Relaxed crystal structures

K3AuGe4 (Pmmn), relaxed in PBE:
{"group": "Pmmn", "origin": 2, "cell": {"a": 6.711, "b": 12.174, "c": 6.183}, "sites": [["K", "2a", 0.25, 0.25, 0.0757], ["K", "4e", 0.25, 0.0126, 0.6688], ["Au", "2b", 0.25, 0.75, 0.8103], ["Ge", "4e", 0.25, 0.6357, 0.1736], ["Ge", "4f", 0.5428, 0.25, 0.5561]]}

K2HfSb2 (Ibam), relaxed in PBE:
{"group": "Ibam", "cell": {"a": 7.866, "b": 14.555, "c": 7.107}, "sites": [["K", "8j", 0.1584, 0.3505, 0], ["Hf", "4a", 0, 0, 0.25], ["Sb", "8j", 0.1996, 0.1044, 0]]}

K2PtSb2 (Cmcm), relaxed in PBE:
{"group": "Cmcm", "cell": {"a": 7.009, "b": 14.705, "c": 6.549}, "sites": [["K", "4c", 0, 0.4066, 0.25], ["K", "4c", 0, 0.8049, 0.25], ["Pt", "4a", 0, 0, 0], ["Sb", "8g", 0.2043, 0.1078, 0.25]]}

K2LiAlSb2 (P-4m2), relaxed in PBE:
{"group": "P-4m2", "cell": {"a": 4.656, "c": 8.264}, "sites": [["Al", "1a", 0, 0, 0], ["Li", "1b", 0.5, 0.5, 0], ["Sb", "2g", 0, 0.5, 0.1938], ["K", "2g", 0, 0.5, 0.6545]]}

K2LiScSb2 (Ibam), relaxed in PBE:
{"group": "Ibam", "cell": {"a": 6.997, "b": 16.008, "c": 7.056}, "sites": [["K", "8j", 0.2226, 0.3253, 0], ["Sc", "4a", 0, 0, 0.25], ["Li", "4b", 0.5, 0, 0.25], ["Sb", "8j", 0.2387, 0.0958, 0]]}

K2LiScBi2 (Ibam), relaxed in PBE:
{"group": "Ibam", "cell": {"a": 7.117, "b": 16.339, "c": 7.178}, "sites": [["K", "8j", 0.2246, 0.3264, 0], ["Sc", "4a", 0, 0, 0.25], ["Li", "4b", 0.5, 0, 0.25], ["Bi", "8j", 0.2396, 0.0976, 0]]}
